Relaxed structures from a DFT study of these cases:
- the reaction C4H9S* + H* → BuSH at a full inhibitor layer of butanethiol (bound by BuSH + OH* → C4H9S* + H2O; 5.2 per nm²) on amorphous InGaZnO4 with 6.9 OH per nm²
- the reaction C4H9S* → C4H8 + S* + H* at a full inhibitor layer of butanethiol (bound by BuSH + OH* → C4H9S* + H2O; 5.2 per nm²) on amorphous InGaZnO4 with 6.9 OH per nm²

They can include metastable forms and reference structures, such as a clean host or a free molecule. Learned potentials proposed many of the starting structures, and made any amorphous part.

A slab (C24Ga12H62In12O49S6Zn12), relaxed in r2SCAN+rVV10 with the first 49 atoms held:
177
Lattice="10.829 0 0 0.3179 10.7511 0 0 0 32.5" pbc="T T F"
H 6.159 1.301 6.038
H 9.985 6.903 6
O 6.706 1.677 6.732
H 1.831 8.44 6.737
O 10.09 6.826 6.95
O 8.868 9.608 7.05
H 6.772 5.285 7.134
O 2.513 8.651 7.381
H 3.297 10.146 7.561
Zn 3.717 7.121 7.902
Zn 6.086 3.032 8.03
O 6.423 4.947 7.963
O 2.601 5.678 8.016
In 7.698 0.346 8.124
Zn 0.766 6.134 8.088
Ga 9.493 8.29 8.071
O 3.888 10.652 8.162
O 5.386 7.717 8.442
O 4.489 2.702 9.114
O 0.259 7.92 9.051
O 1.716 3.176 9.243
Zn 1.709 9.127 9.236
Ga 4.83 9.322 9.173
O 7.258 2.042 9.269
In 2.622 1.39 9.402
H 9.552 5.044 9.396
O 10.501 5.272 9.447
O 6.345 10.305 9.376
O 8.415 7.617 9.45
In 3.377 4.463 9.578
In 6.727 6.307 9.645
O 9.246 10.389 9.787
O 0.994 0.127 9.881
O 3.435 8.629 10.243
In 5.629 1.426 10.6
O 8.09 4.944 10.619
O 4.987 5.459 10.582
Ga 10.218 0.599 10.681
O 9.913 2.411 10.734
Zn 8.079 2.971 10.749
In 10.23 7.105 10.838
In 7.68 9.351 10.783
In 0.573 3.853 10.89
O 3.678 0.929 11.12
O 2.184 5.177 11.183
Zn 4.381 7.154 11.381
O 6.287 7.765 11.385
O 6.467 2.804 11.964
Zn 2.419 8.977 11.968
O 0.61 8.466 11.794
O 6.617 0.12 11.962
O 10.374 5.42 12.197
Zn 5.67 4.579 12.304
O 8.806 8.271 12.303
O 1.555 2.376 12.39
O 10.026 0.276 12.521
Ga 8.659 4.894 12.599
Ga 2.977 1.231 12.785
O 3.341 7.44 12.952
Ga 10.272 9.256 13.006
O 7.09 5.737 13.148
Ga 7.137 7.598 13.129
In 2.385 5.515 13.218
O 8.773 3.076 13.358
O 2.746 10.293 13.355
In 10.671 2.126 13.548
In 6.616 1.386 13.558
O 4.195 4.578 13.631
O 4.408 1.656 13.884
O 5.947 8.783 13.991
Zn 4.053 8.772 14.226
H 0.925 7.337 14.529
O 11.015 8.828 14.607
O 1.236 6.405 14.712
O 0.655 3.732 14.793
O 7.645 0.155 14.916
Ga 4.589 3.254 14.85
O 8.999 5.147 14.885
O 8.165 7.937 14.938
O 6.457 3.025 14.961
Zn 1.579 10.154 15.027
Ga 8.213 3.482 15.185
O 0.156 0.951 15.274
Ga 7.034 9.37 15.38
Ga 10.807 5.317 15.586
Ga 8.224 6.433 15.999
Zn 9.038 0.713 16.145
Zn 10.074 8.497 16.238
S 3.315 9.433 16.279
O 9.162 2.604 16.443
In 0.624 2.57 16.65
H 5.953 0.924 16.678
S 3.445 2.893 16.729
O 9.897 6.695 16.732
H 2.272 7.29 16.725
S 6.515 5.6 17.079
O 0.507 4.645 17.273
H 3.957 7.388 17.271
C 2.994 7.907 17.257
H 4.026 5.135 17.416
S 6.429 9.389 17.488
C 5.692 0.433 17.616
H 4.607 0.483 17.713
S 10.282 10.113 17.74
C 3.482 4.321 17.89
H 10.758 5.037 17.935
H 2.443 4.622 18.002
H 1.673 8.91 18.61
H 7.457 1.096 18.66
H 6.107 2.202 18.678
C 2.531 8.235 18.666
C 6.368 1.143 18.77
C 6.924 6.108 18.798
H 7.36 7.109 18.778
S 1.286 1.725 18.853
H 8.374 9.404 19.039
H 8.787 5.068 19.061
H 2.169 7.303 19.121
H 3.965 9.771 19.063
C 4.075 3.95 19.24
H 5.168 3.975 19.195
H 5.953 6.2 19.293
C 9.363 9.787 19.289
H 9.77 2.02 19.421
H 3.783 2.927 19.494
H 7.384 4.133 19.536
C 3.607 8.857 19.544
C 7.813 5.141 19.559
H 4.472 8.185 19.593
H 8.924 0.019 19.746
H 10.14 7.854 19.849
C 10.719 2.294 19.891
H 10.747 3.386 19.951
C 5.939 0.637 20.139
H 3.816 5.923 20.091
H 4.848 0.721 20.216
C 10.121 8.88 20.24
H 6.484 10.319 20.228
C 3.572 4.883 20.338
H 0.333 9.201 20.312
H 2.477 4.825 20.361
C 3.116 9.188 20.945
H 2.337 9.954 20.907
C 7.982 5.62 20.998
H 8.469 6.598 20.983
H 10.825 0.596 21.197
H 7.683 1.333 21.228
H 6.334 2.468 21.219
C 6.593 1.408 21.276
C 10.832 1.689 21.284
H 2.134 1.866 21.443
H 6.991 5.787 21.433
H 2.701 8.304 21.441
H 9.798 4.556 21.527
H 8.452 8.589 21.584
C 9.496 8.918 21.633
H 3.926 9.573 21.57
C 4.135 4.53 21.707
H 5.225 4.601 21.714
H 9.945 1.965 21.867
H 8.315 3.676 21.895
C 8.771 4.668 21.883
C 1.253 2.116 22.043
H 3.873 3.506 21.982
H 9.463 9.958 21.977
H 1.255 3.208 22.148
H 6.277 1.04 22.254
H 10.366 7.042 22.296
H 3.754 5.196 22.484
C 10.277 8.077 22.634
H 0.46 8.469 22.756
H 8.816 5.03 22.912
H 1.384 0.368 23.313
C 1.354 1.457 23.41
H 9.798 8.07 23.614
H 2.255 1.768 23.941
H 0.494 1.71 24.036

A slab (C20Ga12H52In12O49S5Zn12), relaxed in r2SCAN+rVV10 with the first 49 atoms held:
162
Lattice="10.829 0 0 0.3179 10.7511 0 0 0 32.5" pbc="T T F"
H 6.159 1.301 6.038
H 9.985 6.903 6
O 6.706 1.677 6.732
H 1.831 8.44 6.737
O 10.09 6.826 6.95
O 8.868 9.608 7.05
H 6.772 5.285 7.134
O 2.513 8.651 7.381
H 3.297 10.146 7.561
Zn 3.717 7.121 7.902
Zn 6.086 3.032 8.03
O 6.423 4.947 7.963
O 2.601 5.678 8.016
In 7.698 0.346 8.124
Zn 0.766 6.134 8.088
Ga 9.493 8.29 8.071
O 3.888 10.652 8.162
O 5.386 7.717 8.442
O 4.489 2.702 9.114
O 0.259 7.92 9.051
O 1.716 3.176 9.243
Zn 1.709 9.127 9.236
Ga 4.83 9.322 9.173
O 7.258 2.042 9.269
In 2.622 1.39 9.402
H 9.552 5.044 9.396
O 10.501 5.272 9.447
O 6.345 10.305 9.376
O 8.415 7.617 9.45
In 3.377 4.463 9.578
In 6.727 6.307 9.645
O 9.246 10.389 9.787
O 0.994 0.127 9.881
O 3.435 8.629 10.243
In 5.629 1.426 10.6
O 8.09 4.944 10.619
O 4.987 5.459 10.582
Ga 10.218 0.599 10.681
O 9.913 2.411 10.734
Zn 8.079 2.971 10.749
In 10.23 7.105 10.838
In 7.68 9.351 10.783
In 0.573 3.853 10.89
O 3.678 0.929 11.12
O 2.184 5.177 11.183
Zn 4.381 7.154 11.381
O 6.287 7.765 11.385
O 6.467 2.804 11.964
Zn 2.419 8.977 11.968
O 0.594 8.486 11.828
O 6.635 0.133 11.96
O 10.371 5.457 12.183
O 1.556 2.309 12.309
Zn 5.631 4.581 12.327
O 8.806 8.282 12.297
O 9.996 0.303 12.525
Ga 8.648 4.939 12.531
Ga 2.99 1.217 12.778
O 3.311 7.388 12.944
Ga 10.248 9.278 13.033
Ga 7.139 7.593 13.14
O 7.087 5.722 13.158
O 8.776 3.172 13.33
In 2.239 5.416 13.285
O 2.804 10.272 13.339
In 10.65 2.184 13.439
In 6.653 1.397 13.557
O 4.156 4.561 13.672
O 4.423 1.629 13.889
O 5.956 8.827 13.977
Zn 4.066 8.697 14.19
O 0.821 4.003 14.435
H 0.95 7.473 14.577
O 10.992 9.018 14.673
Ga 4.593 3.22 14.837
O 1.28 6.57 14.8
O 7.738 0.161 14.876
O 8.139 7.912 14.863
O 6.467 3.031 14.99
O 9.077 5.225 15.007
Zn 1.699 10.193 14.994
O 0.409 1.096 15.185
Ga 8.219 3.591 15.155
Ga 7.096 9.383 15.336
Ga 10.88 5.472 15.717
Zn 9.152 0.738 16.062
Ga 8.317 6.555 16.07
O 9.301 2.612 16.207
In 0.813 2.814 16.271
S 3.432 9.438 16.268
Zn 10.366 8.664 16.449
H 6.174 0.969 16.713
S 3.448 2.792 16.776
O 9.978 6.899 16.799
H 2.352 7.323 16.756
O 0.554 4.551 17.21
H 4.061 7.368 17.223
H 4.101 5.046 17.342
S 6.685 5.756 17.316
C 3.115 7.917 17.258
S 6.729 9.433 17.508
C 5.928 0.458 17.645
H 4.842 0.469 17.743
C 3.499 4.294 17.848
S 10.653 10.449 17.771
H 2.466 4.646 17.908
H 9.224 4.618 18.232
H 7.669 1.198 18.677
H 6.263 2.223 18.744
C 2.74 8.233 18.694
H 1.905 8.937 18.702
C 6.581 1.179 18.806
C 7.583 5.825 18.926
H 8.086 6.795 18.992
H 8.727 9.717 19.006
H 5.153 3.769 19.119
C 8.571 4.685 19.106
H 2.367 7.306 19.146
H 4.205 9.745 19.098
H 8.022 3.738 19.166
C 4.081 3.967 19.212
C 9.718 10.061 19.303
H 4.757 8.127 19.427
C 3.889 8.788 19.524
H 3.624 3.052 19.608
H 10.6 8.122 19.614
H 6.794 5.812 19.683
H 9.298 0.261 19.829
H 4.292 6.028 19.773
C 6.21 0.624 20.174
C 3.867 5.112 20.196
H 10.061 5.77 20.194
C 10.427 9.046 20.177
H 6.838 10.327 20.248
H 5.117 0.621 20.265
C 9.462 4.863 20.334
H 2.792 5.293 20.307
H 10.178 4.035 20.354
H 0.581 9.427 20.465
C 3.532 8.969 20.992
H 2.751 9.724 21.123
H 7.9 1.478 21.24
H 8.713 8.186 21.158
C 6.81 1.434 21.313
H 6.442 2.462 21.287
H 3.162 8.036 21.426
C 9.616 8.742 21.435
H 5.574 4.702 21.472
C 4.492 4.837 21.557
H 4.398 9.29 21.575
C 8.711 4.924 21.659
H 8.052 5.794 21.714
H 8.093 4.033 21.797
H 9.273 9.681 21.884
H 4.082 3.926 22
H 10.813 7.03 22.02
H 6.558 1.014 22.288
H 4.315 5.658 22.253
H 9.397 4.984 22.505
C 10.43 7.956 22.455
H 0.459 8.54 22.795
H 9.833 7.692 23.329

A slab (C20Ga12H54In12O49S6Zn12), relaxed in r2SCAN+rVV10 with the first 49 atoms held:
165
Lattice="10.829 0 0 0.3179 10.7511 0 0 0 32.5" pbc="T T F"
H 6.159 1.301 6.038
H 9.985 6.903 6
O 6.706 1.677 6.732
H 1.831 8.44 6.737
O 10.09 6.826 6.95
O 8.868 9.608 7.05
H 6.772 5.285 7.134
O 2.513 8.651 7.381
H 3.297 10.146 7.561
Zn 3.717 7.121 7.902
Zn 6.086 3.032 8.03
O 6.423 4.947 7.963
O 2.601 5.678 8.016
In 7.698 0.346 8.124
Zn 0.766 6.134 8.088
Ga 9.493 8.29 8.071
O 3.888 10.652 8.162
O 5.386 7.717 8.442
O 4.489 2.702 9.114
O 0.259 7.92 9.051
O 1.716 3.176 9.243
Zn 1.709 9.127 9.236
Ga 4.83 9.322 9.173
O 7.258 2.042 9.269
In 2.622 1.39 9.402
H 9.552 5.044 9.396
O 10.501 5.272 9.447
O 6.345 10.305 9.376
O 8.415 7.617 9.45
In 3.377 4.463 9.578
In 6.727 6.307 9.645
O 9.246 10.389 9.787
O 0.994 0.127 9.881
O 3.435 8.629 10.243
In 5.629 1.426 10.6
O 8.09 4.944 10.619
O 4.987 5.459 10.582
Ga 10.218 0.599 10.681
O 9.913 2.411 10.734
Zn 8.079 2.971 10.749
In 10.23 7.105 10.838
In 7.68 9.351 10.783
In 0.573 3.853 10.89
O 3.678 0.929 11.12
O 2.184 5.177 11.183
Zn 4.381 7.154 11.381
O 6.287 7.765 11.385
O 6.467 2.804 11.964
Zn 2.419 8.977 11.968
O 0.574 8.511 11.808
O 6.589 0.102 11.978
O 1.469 2.173 12.215
O 10.333 5.485 12.195
Zn 5.662 4.569 12.328
O 8.764 8.291 12.39
O 9.946 0.319 12.533
Ga 8.631 4.9 12.555
Ga 2.945 1.2 12.767
O 3.37 7.433 12.954
Ga 10.248 9.303 13.033
Ga 7.105 7.575 13.092
In 2.405 5.466 13.232
O 7.098 5.737 13.182
O 2.776 10.253 13.365
In 10.645 2.205 13.495
O 8.77 3.235 13.476
In 6.659 1.392 13.56
O 4.228 4.557 13.661
O 4.37 1.612 13.867
O 0.986 3.98 14.128
O 6.029 8.659 14.135
Zn 4.083 8.743 14.237
H 0.938 7.53 14.503
O 1.271 6.607 14.672
O 11.018 8.989 14.654
Ga 4.542 3.183 14.846
O 7.69 0.136 14.909
O 6.401 2.919 14.974
Ga 10.92 5.243 15.049
O 9.111 5.375 15.006
Zn 1.634 10.277 15.04
O 0.335 1.185 15.275
O 8.349 8.035 15.311
Ga 8.004 3.773 15.43
Ga 7.083 9.385 15.484
Zn 9.041 0.834 16.077
O 9.219 2.708 16.302
Ga 8.244 6.477 16.267
Zn 10.016 8.667 16.258
S 3.383 9.51 16.28
H 5.738 0.929 16.595
S 3.266 2.9 16.717
In 0.523 2.619 16.849
O 0.505 4.775 16.81
H 2.276 7.423 16.812
S 6.818 5.107 17.049
H 4.124 5.085 17.235
O 9.768 6.969 17.348
C 3.022 8.034 17.321
H 10.733 5.259 17.396
H 3.964 7.478 17.352
C 5.713 0.557 17.619
S 6.493 9.519 17.599
S 10.496 10.343 17.672
C 3.464 4.4 17.769
H 2.478 4.855 17.841
H 4.673 0.606 17.942
H 7.654 1.26 18.261
H 6.399 2.46 18.253
H 9.541 7.188 18.258
C 6.596 1.413 18.504
C 2.58 8.422 18.723
H 1.747 9.125 18.652
H 5.032 3.666 19.043
H 8.561 9.783 18.97
C 4.024 4.075 19.141
H 4.05 9.927 19.137
H 2.179 7.517 19.2
C 9.568 10.111 19.229
S 0.555 2.389 19.282
H 9.455 3.857 19.307
H 0.14 4.786 19.35
H 4.676 6.088 19.487
H 3.399 3.313 19.619
H 4.521 8.322 19.637
C 3.673 9.012 19.602
H 9.203 0.359 19.663
C 10.453 3.908 19.75
H 10.463 8.197 19.733
C 6.363 1.2 19.993
C 4.071 5.332 20.001
H 3.06 5.745 20.082
H 5.305 1.394 20.21
C 10.243 9.165 20.203
H 6.539 0.148 20.251
H 0.384 9.569 20.503
H 7.093 3.153 20.567
H 8.3 1.885 20.689
C 7.241 2.106 20.843
C 3.196 9.325 21.013
H 2.441 10.115 21.008
H 8.415 8.506 21.131
C 10.382 4.036 21.267
H 5.666 4.741 21.346
C 4.631 5.087 21.394
C 9.373 8.944 21.437
H 9.615 4.782 21.513
H 1.175 5.422 21.487
H 2.757 8.442 21.488
H 1.655 3.74 21.581
H 4.021 9.667 21.641
H 10.041 3.091 21.703
H 7.028 2.003 21.909
H 4.052 4.324 21.921
C 0.88 4.446 21.894
H 9.136 9.915 21.885
H 4.611 5.998 21.996
H 10.307 7.079 22.022
C 10.057 8.048 22.46
H 10.988 8.497 22.813
H 9.42 7.868 23.328
C 0.82 4.52 23.412
H 10.876 5.219 23.743
H 0.587 3.543 23.841
H 1.771 4.852 23.833
